Relaxed structures: GaN/In0.25Al0.3125Ga0.4375N on GaN(10−10)

Each layer is strained to the substrate's lattice, and an alloy is one quasirandom cell.

Bulk In0.25Al0.3125Ga0.4375N, strained in its (10-10) plane (5 Al, 7 Ga, 4 In and 16 N atoms), relaxed in r2SCAN+rVV10:
32
Lattice="10.362 0 0 0 6.364 0 0 -3.182 5.6903" pbc="T T T"
N 6.046 1.475 0.843
In 3.922 1.565 0.949
Ga 9.023 1.562 0.949
N 0.716 4.776 0.875
Ga 9.14 4.786 0.936
Al 3.777 4.788 0.971
N 5.645 4.931 1.029
N 0.601 1.576 1.055
Ga 1.245 -0.008 1.929
Al 6.49 -0.016 1.893
N 8.399 -0.037 1.945
Ga 1.257 3.181 1.913
In 6.487 3.232 1.922
N 8.594 3.198 1.907
N 3.209 3.284 1.946
N 3.167 -0.111 1.965
N 5.86 -0.11 3.685
N 0.553 0.133 3.735
Ga 3.896 -0.007 3.76
Al 9.046 0.006 3.766
N 0.668 3.051 3.751
Ga 3.833 3.183 3.791
Ga 9.109 3.164 3.788
N 5.757 3.312 3.867
In 1.231 -1.568 4.75
N 3.312 -1.573 4.653
Al 6.506 -1.586 4.711
N 8.438 -1.563 4.707
Al 1.28 1.573 4.719
N 8.564 1.553 4.75
N 3.21 1.57 4.791
In 6.449 1.591 4.793

A superlattice of the two layers (10 Al, 46 Ga, 8 In and 64 N atoms), relaxed in r2SCAN:
128
Lattice="10.362 0 0 0 6.364 0 0 0 22.4033" pbc="T T T"
N 0.705 4.772 0.827
Ga 3.931 1.6 0.921
N 5.894 1.62 0.857
Ga 8.996 1.6 0.886
Ga 3.813 4.771 0.899
Ga 9.109 4.771 0.872
N 0.562 1.594 1.051
N 5.745 4.772 1.065
N 3.231 0.018 1.822
Ga 6.46 0.018 1.849
N 3.226 3.17 1.833
N 8.415 3.208 1.819
N 8.413 6.347 1.803
Ga 1.278 6.357 1.845
Ga 1.276 3.193 1.855
Ga 6.465 3.184 1.877
Ga 3.875 0.006 3.665
N 5.829 0.02 3.687
Ga 9.055 0 3.659
N 0.645 3.198 3.69
Ga 3.873 3.182 3.67
N 5.825 3.172 3.701
Ga 9.058 3.188 3.666
N 0.644 6.352 3.683
Ga 1.281 1.592 4.595
N 3.233 1.593 4.595
Ga 6.47 1.595 4.618
N 8.425 1.593 4.593
Ga 1.286 4.776 4.612
N 3.238 4.777 4.577
Ga 6.465 4.777 4.592
N 8.416 4.777 4.591
N 0.651 1.594 6.442
Ga 3.872 1.594 6.437
N 5.827 1.598 6.447
Ga 9.061 1.594 6.443
N 0.643 4.773 6.441
Ga 3.881 4.775 6.408
N 5.832 4.771 6.429
Ga 9.055 4.773 6.436
Ga 6.47 0 7.34
N 3.24 3.202 7.34
N 3.235 6.349 7.331
N 8.422 0 7.364
Ga 1.286 3.19 7.364
Ga 6.467 3.187 7.368
N 8.42 3.185 7.373
Ga 1.285 6.36 7.358
N 5.829 0.004 9.16
N 0.643 3.203 9.203
Ga 3.878 3.209 9.178
N 5.837 3.183 9.218
Ga 9.057 3.194 9.222
N 0.643 6.344 9.196
Ga 3.876 6.343 9.163
Ga 9.06 6.352 9.208
N 3.188 1.592 9.957
Ga 1.258 1.589 10.086
Ga 6.507 1.566 10.096
N 8.458 1.585 10.146
Ga 1.299 4.777 10.147
Ga 6.447 4.803 10.121
N 3.258 4.779 10.19
N 8.409 4.777 10.169
N 5.97 1.446 11.937
N 0.697 1.578 11.949
In 3.86 1.567 11.949
N 5.735 4.922 11.917
Ga 9.095 1.553 12.004
N 0.664 4.782 11.991
Al 3.849 4.797 12.008
Ga 9.094 4.789 12.007
Ga 1.268 0.004 12.943
Ga 1.279 3.176 12.918
In 6.493 3.222 12.903
N 8.603 3.172 12.95
Al 6.499 6.325 12.906
N 3.236 3.302 12.97
N 3.192 6.241 12.998
N 8.407 6.346 12.999
N 0.566 0.146 14.745
N 5.866 6.224 14.696
Al 9.057 0.008 14.799
N 0.68 3.037 14.756
Ga 3.852 3.184 14.817
Ga 9.115 3.156 14.817
Ga 3.907 6.351 14.791
N 5.777 3.308 14.865
Al 1.293 1.574 15.737
In 1.236 4.793 15.75
N 3.32 4.786 15.692
Al 6.515 4.766 15.731
N 8.451 4.797 15.731
N 8.567 1.549 15.773
N 3.222 1.569 15.814
In 6.452 1.575 15.789
N 0.718 1.591 17.575
Ga 9.139 1.6 17.637
N 6.043 4.657 17.554
Al 3.789 1.603 17.679
N 5.657 1.734 17.725
In 3.916 4.745 17.684
Ga 9.031 4.746 17.655
N 0.615 4.76 17.756
Ga 1.265 0.005 18.617
N 8.59 0.017 18.605
N 8.401 3.143 18.634
Ga 1.248 3.167 18.627
Al 6.491 3.159 18.586
In 6.482 0.042 18.651
N 3.219 0.116 18.677
N 3.169 3.051 18.686
N 5.85 3.069 20.369
Al 9.044 3.18 20.444
N 0.555 3.293 20.431
Ga 3.837 0.021 20.528
Ga 3.895 3.153 20.479
N 0.669 6.257 20.454
Ga 9.104 6.362 20.479
N 5.76 0.118 20.613
Al 6.463 1.619 21.433
N 8.398 1.629 21.387
N 3.19 4.749 21.418
N 8.573 4.734 21.399
Al 1.263 4.754 21.391
In 1.27 1.619 21.476
N 3.364 1.613 21.495
In 6.468 4.741 21.499
